Relaxed point defects in Ni17Lu15Co16 (F-43m)

Each is one defect in a periodic cell, named by the atoms that it adds and removes. Nearby atoms may have rearranged, and its site needn't be the most stable one. Unless it was free, the lattice is the bulk crystal's, which may come from another functional.

One Ni vacancy (Co16Lu15Ni16, net moment 21.3 μB), relaxed in r2SCAN:
47
Lattice="7.0142 0 -7.0142 -7.0142 -7.0142 0 0 7.0142 -7.0142" pbc="T T T"
Lu 3.507 3.507 -13.967
Lu 1.446 1.446 -12.582
Lu 5.568 5.568 -12.582
Co 4.397 2.617 -11.411
Co 2.617 4.397 -11.411
Ni 0.93 -0.93 -11.323
Ni -0.93 0.93 -11.323
Lu 3.507 0.061 -10.521
Lu 0.061 3.507 -10.521
Lu 6.953 3.507 -10.521
Lu 3.507 6.953 -10.521
Co -0.871 -0.871 -9.647
Co 0.871 0.871 -9.647
Co 2.617 2.617 -9.632
Co 4.397 4.397 -9.632
Lu 1.78 -1.78 -8.795
Lu -1.78 1.78 -8.795
Lu 5.568 1.446 -8.46
Lu 1.446 5.568 -8.46
Ni 0.93 -4.309 -7.944
Co -0.871 -2.633 -7.886
Co -2.633 -0.871 -7.886
Ni 4.309 -0.93 -7.944
Ni -4.309 0.93 -7.944
Co 2.633 0.871 -7.886
Co 0.871 2.633 -7.886
Ni -0.93 4.309 -7.944
Lu 3.507 3.507 -7.075
Lu 0 0 -7.014
Ni -0.93 -4.309 -6.085
Co 0.871 -2.633 -6.143
Ni -4.309 -0.93 -6.085
Co 2.633 -0.871 -6.143
Co -2.633 0.871 -6.143
Ni 4.309 0.93 -6.085
Co -0.871 2.633 -6.143
Ni 0.93 4.309 -6.085
Lu -1.78 -1.78 -5.234
Lu 1.78 1.78 -5.234
Ni -2.64 -4.374 -4.374
Ni -4.374 -2.64 -4.374
Co 0.871 -0.871 -4.381
Co -0.871 0.871 -4.381
Ni -0.93 -0.93 -2.705
Ni 0.93 0.93 -2.705
Ni -4.374 -4.374 -2.64
Ni -2.64 -2.64 -2.64
